Relaxed structures: Fm-3m Th(111) on P21/c MoO2(010)

7 cells of Th(111) on 3 of MoO2(010), with [12-3] along [201]; the film is strained by +4.0% and +1.8% in the plane and +1.6% along its normal. The learned potential PET-MAD placed the film on the substrate, for up to three pairs of terminations. DFT then relaxed up to 6 Å on each side of the interface, with the rest of the substrate held and the rest of the film rigid, and the same atoms of each slab alone.

The interface (Mo30O60Th28), relaxed in r2SCAN+rVV10:
118
Lattice="-8.2324 4.8711 0 -8.3689 -4.8711 0 0 0 35.84" pbc="T T F"
O -16.44 0.01 6.858
O -10.906 0.01 6.858
O -5.373 0.01 6.858
O -9.224 -2.168 7.152
O -11.922 2.703 7.152
O -6.389 2.703 7.152
Mo -8.997 -3.776 8.205
Mo -11.696 1.095 8.205
Mo -6.162 1.095 8.205
Mo -10.336 -1.106 8.301
Mo -4.802 -1.106 8.301
Mo -7.501 3.765 8.301
O -10.668 -2.933 9.07
O -5.134 -2.933 9.07
O -12.076 -0.635 9.135
O -6.543 -0.635 9.135
O -7.832 1.938 9.07
O -9.241 4.236 9.135
O -7.916 -3.039 9.527
O -10.615 1.832 9.527
O -5.081 1.832 9.527
O -14.702 -0.439 9.599
O -9.169 -0.439 9.599
O -3.635 -0.439 9.599
Mo -6.308 -3.488 10.62
Mo -9.007 1.383 10.62
Mo -3.473 1.383 10.62
Mo -13.149 -1.392 10.681
Mo -7.615 -1.392 10.681
Mo -10.313 3.479 10.681
O -12.966 0.44 11.562
O -7.432 0.44 11.562
O -1.898 0.44 11.562
O -11.517 -1.836 11.675
O -5.983 -1.836 11.675
O -8.682 3.035 11.675
O -7.412 -4.286 11.981
O -10.111 0.585 11.981
O -4.577 0.585 11.981
O -8.861 -1.997 12.069
O -11.56 2.874 12.069
O -6.026 2.874 12.069
Mo -9.038 -3.832 13.023
Mo -11.737 1.039 13.023
Mo -6.203 1.039 13.023
Mo -10.399 -1.039 13.099
Mo -4.865 -1.039 13.099
Mo -7.563 3.832 13.099
O -10.587 -2.889 13.962
O -5.06 -2.878 14.011
O -7.791 1.971 14.004
O -12.04 -0.6 14.066
O -6.519 -0.611 14.133
O -9.234 4.26 14.113
O -5.079 1.855 14.399
O -7.936 -3.045 14.458
O -3.641 -0.471 14.532
O -14.685 -0.436 14.515
O -10.671 1.792 14.48
O -9.225 -0.48 14.629
Mo -8.996 1.4 15.427
Mo -3.415 1.4 15.384
Mo -6.255 -3.492 15.466
Mo -13.079 -1.359 15.461
Mo -7.613 -1.424 15.556
Mo -10.339 3.452 15.559
O -12.955 0.489 16.406
O -1.988 0.468 16.429
O -8.618 3.02 16.441
O -11.419 -1.884 16.472
O -7.441 0.45 16.456
O -6.025 -1.868 16.648
O -15.626 0.518 16.885
O -4.532 0.6 16.851
O -5.851 2.923 16.897
O -3.359 -1.923 17.108
O -8.73 -1.978 17.222
O -9.899 0.795 17.335
Mo -6.17 1.172 17.702
Mo -9.02 -4.047 17.85
Mo -7.41 3.689 17.931
Mo -10.496 -1.022 17.978
Mo -4.919 -0.978 18.004
Mo -11.809 1.054 18.099
O -12.405 -0.809 18.83
O -9.338 3.791 18.825
O -5.468 -2.974 19.121
O -6.836 -0.174 19.073
O -10.233 -2.837 19.167
O -6.415 2.356 19.369
Th -8.956 1.553 19.476
Th -7.82 -2.046 19.62
Th -14.283 -0.279 20.14
Th -1.619 0.188 20.626
Th -11.033 -1.089 20.748
Th -5.294 0.814 20.776
Th -12.194 2.49 20.817
Th -8.895 -0.451 23.278
Th -7.886 -3.966 23.362
Th -6.63 2.314 23.392
Th -10.058 2.899 23.398
Th -5.534 -1.188 23.516
Th -12.628 0.236 23.483
Th -3.035 1.531 23.551
Th -5.972 -3.187 26.284
Th -9.52 -2.491 26.284
Th -13.067 -1.795 26.284
Th -3.561 -0.404 26.284
Th -7.109 0.292 26.284
Th -10.657 0.988 26.284
Th -8.246 3.772 26.284
Th -7.541 -1.794 29.067
Th -11.089 -1.098 29.067
Th -14.637 -0.402 29.067
Th -1.583 0.294 29.067
Th -5.131 0.99 29.067
Th -8.678 1.685 29.067
Th -12.226 2.381 29.067

The strained slab of Fm-3m Th(111) alone (Th28), relaxed in r2SCAN+rVV10:
28
Lattice="-8.2324 4.8711 0 -8.3689 -4.8711 0 0 0 21.6" pbc="T T F"
Th -7.696 -1.927 6.625
Th -11.244 -1.233 6.618
Th -14.793 -0.535 6.618
Th -1.74 0.157 6.622
Th -5.287 0.852 6.622
Th -8.835 1.551 6.627
Th -12.382 2.246 6.626
Th -8.128 -3.936 9.415
Th -5.725 -1.15 9.414
Th -9.266 -0.459 9.415
Th -12.819 0.236 9.416
Th -3.312 1.63 9.418
Th -6.854 2.331 9.418
Th -10.405 3.026 9.419
Th -6.189 -3.257 12.232
Th -9.737 -2.561 12.232
Th -13.284 -1.865 12.232
Th -3.778 -0.473 12.232
Th -7.326 0.223 12.232
Th -10.874 0.918 12.232
Th -8.463 3.702 12.232
Th -7.758 -1.864 15.014
Th -11.306 -1.168 15.014
Th -14.854 -0.472 15.014
Th -1.8 0.224 15.014
Th -5.348 0.92 15.014
Th -8.895 1.616 15.014
Th -12.443 2.312 15.014
